Relaxed structures: amorphous B35N35C30 at 2.774 g/cm³

A learned potential made each cell by melting and quenching, and DFT then relaxed it at 0 K.

A cell of the glass, at a fixed density (35 B, 30 C and 35 N atoms), relaxed in r2SCAN+rVV10:
100
Lattice="9.0273 0 0 0 9.0273 0 0 0 9.0273" pbc="T T T"
C 2.187 5.771 0.023
N 3.638 0.261 0.069
C 8.069 2.157 0.089
C 1.079 3.377 0.107
C 1.182 0.976 0.187
C 7.371 0.951 0.235
C 0.44 2.158 0.163
B 5.016 6.022 0.216
C 2.558 1.139 0.41
N 5.558 4.764 0.476
C 2.387 3.559 0.617
B 3.564 7.905 0.567
N 2.848 4.896 0.796
C 3.043 2.373 0.911
C 5.502 2.356 0.941
C 6.164 1.15 0.973
N 4.504 6.934 1.305
C 4.268 2.284 1.745
B 5.936 4.813 1.844
N 5.56 0.303 1.948
B 7.868 6.375 1.928
N 7.198 7.611 1.874
N 7.354 5.065 2.047
B 3.667 5.706 1.978
N 0.205 6.864 2.114
B 5.844 7.838 2.291
C 4.506 0.951 2.417
B 8.46 8.146 2.353
B 1.122 5.938 2.553
B 8.248 4.167 2.664
N 0.617 4.515 2.737
N 4.744 4.844 2.699
N 8.885 0.392 2.858
N 2.545 6.328 2.925
B 8.627 1.85 3.036
B 1.272 0.759 3.098
N 1.023 2.231 3.051
B 3.973 3.221 3.118
C 1.485 3.506 3.099
N 7.698 2.934 3.241
N 2.402 0 3.414
N 2.676 3.913 3.435
B 2.961 7.715 3.404
N 5.566 7.245 3.666
B 3.871 0.529 3.757
B 5.198 5.549 3.954
B 6.565 3.369 4.105
C 4.325 7.969 4.14
C 4.393 2.078 4.19
B 2.639 5.423 4.193
N 6.381 4.757 4.371
N 8.061 6.592 4.56
C 5.616 2.357 4.73
N 3.96 5.61 4.922
B 6.711 7.342 4.882
B 7.493 5.398 4.976
N 1.45 5.555 5.119
B 0.399 6.691 5.158
N 7.122 8.628 5.365
B 4.189 7.128 5.481
N 0.703 8.071 5.585
N 6.254 1.732 5.732
B 8.494 8.891 5.666
B 1.609 4.243 5.774
B 3.999 4.497 5.911
B 7.576 2.119 6.034
N 0.645 3.246 6.031
N 2.89 3.629 6.028
B 6.118 0.369 6.084
B 8.315 3.559 6.127
N 5.743 6.85 6.053
B 1.989 8.629 6.091
N 2.113 1.116 6.223
N 8.633 1.171 6.197
B 0.867 1.823 6.16
N 8.027 4.934 6.21
N 3.103 7.643 6.429
B 3.107 2.227 6.472
N 5.086 4.347 6.773
B 5.796 5.624 6.997
N 5.341 9.014 7.21
N 4.175 2.109 7.421
C 7.383 5.424 7.436
B 5.824 7.655 7.433
B 5.029 3.231 7.624
B 3.426 7.101 7.653
C 8.038 6.682 7.829
B 4.447 0.781 7.967
N 4.778 6.544 7.963
C 0.373 6.671 8.049
C 7.285 7.757 8.143
C 7.982 4.377 8.349
C 1.058 5.501 8.305
C 1.11 7.726 8.502
C 0.331 4.383 8.559
C 8.007 8.864 8.7
C 7.324 3.299 8.816
C 0.438 8.883 8.769
C 5.859 3.403 8.987
C 2.411 7.205 8.963

A cell of the glass, at a fixed density (35 B, 30 C and 35 N atoms), relaxed in r2SCAN+rVV10:
100
Lattice="9.0273 0 0 0 9.0273 0 0 0 9.0273" pbc="T T T"
B 2.561 4.237 0.087
N 6.278 4.346 0.107
N 8.238 5.982 0.054
B 3.006 6.924 0.1
C 8.263 2.643 0.201
B 0.809 6.287 0.333
C 8.865 1.377 0.446
C 1.546 7.776 0.353
B 3.557 0.981 0.535
N 5.996 7.138 0.5
N 3.914 4.038 0.613
B 6.011 0.674 0.69
B 1.351 2.204 0.897
C 6.597 3.656 1.239
N 4.716 0.57 1.294
N 2.421 1.271 1.264
N 7.898 3.286 1.404
N 3.792 6.676 1.369
C 8.348 0.578 1.595
B 5.199 6.661 1.64
B 8.261 5.904 1.662
C 7.006 0.502 1.83
N 0.651 5.942 1.777
C 1.452 8.153 1.841
B 4.321 3.525 1.883
N 5.745 3.179 2.143
B 2.463 0.223 2.209
N 1.008 2.908 2.254
C 0.303 8.953 2.391
B 3.054 6.477 2.538
C 4.771 0.35 2.646
C 1.54 6.813 2.565
B 8.662 2.886 2.699
C 7.212 6.203 2.816
N 5.79 6.242 2.887
N 3.465 3.448 3.005
C 6.208 0.372 3.084
B 2.078 3.124 3.141
N 3.558 0.219 3.225
B 6.265 2.126 3.402
C 0.319 0.11 3.71
N 3.593 6.256 3.846
C 7.837 6.719 3.916
C 7.884 2.335 4.109
B 4.442 3.434 4.137
C 1.323 6.935 4.078
N 5.132 2.2 4.347
B 4.963 5.937 4.263
C 0.088 6.231 4.318
C 8.332 0.819 4.513
C 1.374 8.448 4.516
B 6.928 8.924 4.509
B 2.816 0.301 4.572
N 1.722 2.936 4.555
C 0.002 4.991 4.796
B 2.569 6.364 4.765
N 4.918 4.507 4.929
N 7.311 7.499 4.91
C 2.24 1.874 5.16
B 1.124 4.036 5.293
C 7.904 3.061 5.539
B 5.465 1.75 5.607
C 7.901 4.502 5.588
N 5.234 6.873 5.748
B 4.979 8.365 5.715
N 6.046 0.366 5.806
C 8.903 0.526 5.855
C 0.887 8.69 5.888
N 3.594 8.815 5.854
N 2.771 6.34 6.234
B 6.806 6.788 6.161
B 4.944 4.007 6.316
N 2.18 1.903 6.494
N 1.577 4.234 6.621
N 7.357 5.315 6.586
N 5.112 2.594 6.694
C 8.069 2.48 6.84
B 4.293 6.225 6.814
B 2.97 7.753 6.768
B 2.839 0.759 7.063
C 8.328 1.019 7.057
N 1.734 8.537 7.077
B 6.867 0.248 7.221
B 2.061 5.431 7.153
B 1.773 3.02 7.367
N 4.651 4.929 7.369
N 6.781 7.69 7.505
B 4.95 1.654 7.787
N 3.997 7.363 7.929
C 8.086 3.279 8.005
B 7.488 4.723 8.076
N 3.684 1.116 8.171
C 0.105 0.621 8.272
N 6.08 0.923 8.317
B 5.408 7.6 8.317
C 1.029 8.655 8.317
N 2.17 5.599 8.613
B 4.917 4.474 8.725
N 1.769 3.112 8.784
B 7.225 6.998 8.791

A cell of the glass, at a fixed density (35 B, 30 C and 35 N atoms), relaxed in r2SCAN+rVV10:
100
Lattice="9.0273 0 0 0 9.0273 0 0 0 9.0273" pbc="T T T"
B 7.142 3.871 0.109
N 7.966 5.09 0.241
C 4.977 7.519 0.236
N 5.237 1.643 0.307
B 5.008 3.112 0.345
N 5.472 6.149 0.338
C 7.581 2.426 0.415
C 7.86 7.442 0.434
B 2.443 2.04 0.679
N 1.039 2.082 0.957
N 3.182 5.414 1.037
B 4.495 0.694 1.146
B 2.276 8.824 1.122
N 3.129 1.008 1.378
C 4.805 8.193 1.386
N 5.035 3.846 1.545
B 4.696 5.344 1.461
B 8.383 5.592 1.764
N 7.86 7.097 1.781
C 7.794 2.104 1.919
B 2.128 4.989 1.916
N 0.892 5.732 1.875
B 0.262 1.7 2.085
N 1.733 8.186 2.253
B 1.317 6.89 2.644
C 6.818 1.255 2.658
C 4.841 3.074 2.696
C 4.735 7.551 2.695
C 5.476 1.686 2.838
N 7.704 4.752 2.813
C 4.781 6.112 2.84
B 7.928 3.349 2.993
B 7.587 7.746 3.024
C 2.351 3.992 3.146
N 7.151 0.111 3.349
N 0.721 1.177 3.294
B 1.601 0.113 3.352
C 3.442 2.993 3.357
C 4.64 0.906 3.635
C 4.753 8.468 3.757
C 4.624 5.259 3.95
C 4.811 3.808 3.97
B 7.363 5.528 4.023
N 1.426 6.71 4.122
C 1.479 4.281 4.201
N 7.462 6.933 4.172
C 3.656 1.785 4.322
N 8.251 2.823 4.28
B 0.066 1.597 4.611
N 2.176 8.9 4.638
C 1.007 5.549 4.66
B 7.151 0.092 4.912
C 5.016 8.001 5.041
B 4.618 2.762 5.132
B 2.005 7.643 5.082
N 6.976 4.732 5.186
C 4.147 5.645 5.198
B 2.586 1.108 5.275
B 7.548 3.412 5.343
B 1.669 3.396 5.388
N 8.281 0.647 5.488
N 1.293 2.039 5.505
C 4.476 6.886 5.63
C 5.887 8.788 5.808
C 0.588 5.747 6.067
B 3.454 4.897 6.4
B 7.268 5.405 6.409
N 4.824 2.658 6.546
N 2.38 3.964 6.492
N 2.363 7.29 6.477
N 7.392 2.744 6.589
B 7.985 1.268 6.833
N 8.687 5.249 6.827
N 2.909 1.002 6.852
B 1.492 1.774 6.984
C 1.498 6.437 6.966
B 3.902 7.078 7.03
B 6.094 3.021 7.154
C 5.774 8.865 7.175
B 3.799 2.064 7.42
N 6.51 6.055 7.368
N 3.847 5.625 7.639
N 0.3 1.27 7.729
C 1.928 3.214 7.66
C 6.778 0.677 7.759
B 3.123 8.906 7.841
C 4.592 8.207 7.941
B 5.343 5.397 8.053
N 1.462 5.958 8.211
N 0.731 3.645 8.278
B 0.205 5 8.284
N 5.823 3.902 8.352
B 0.61 9.013 8.434
N 3.087 2.784 8.563
N 2.025 8.64 8.734
B 0.094 2.393 8.841
B 2.804 5.69 8.753
B 7.046 6.273 8.776
C 6.566 1.461 8.852
N 8.612 8.288 8.93
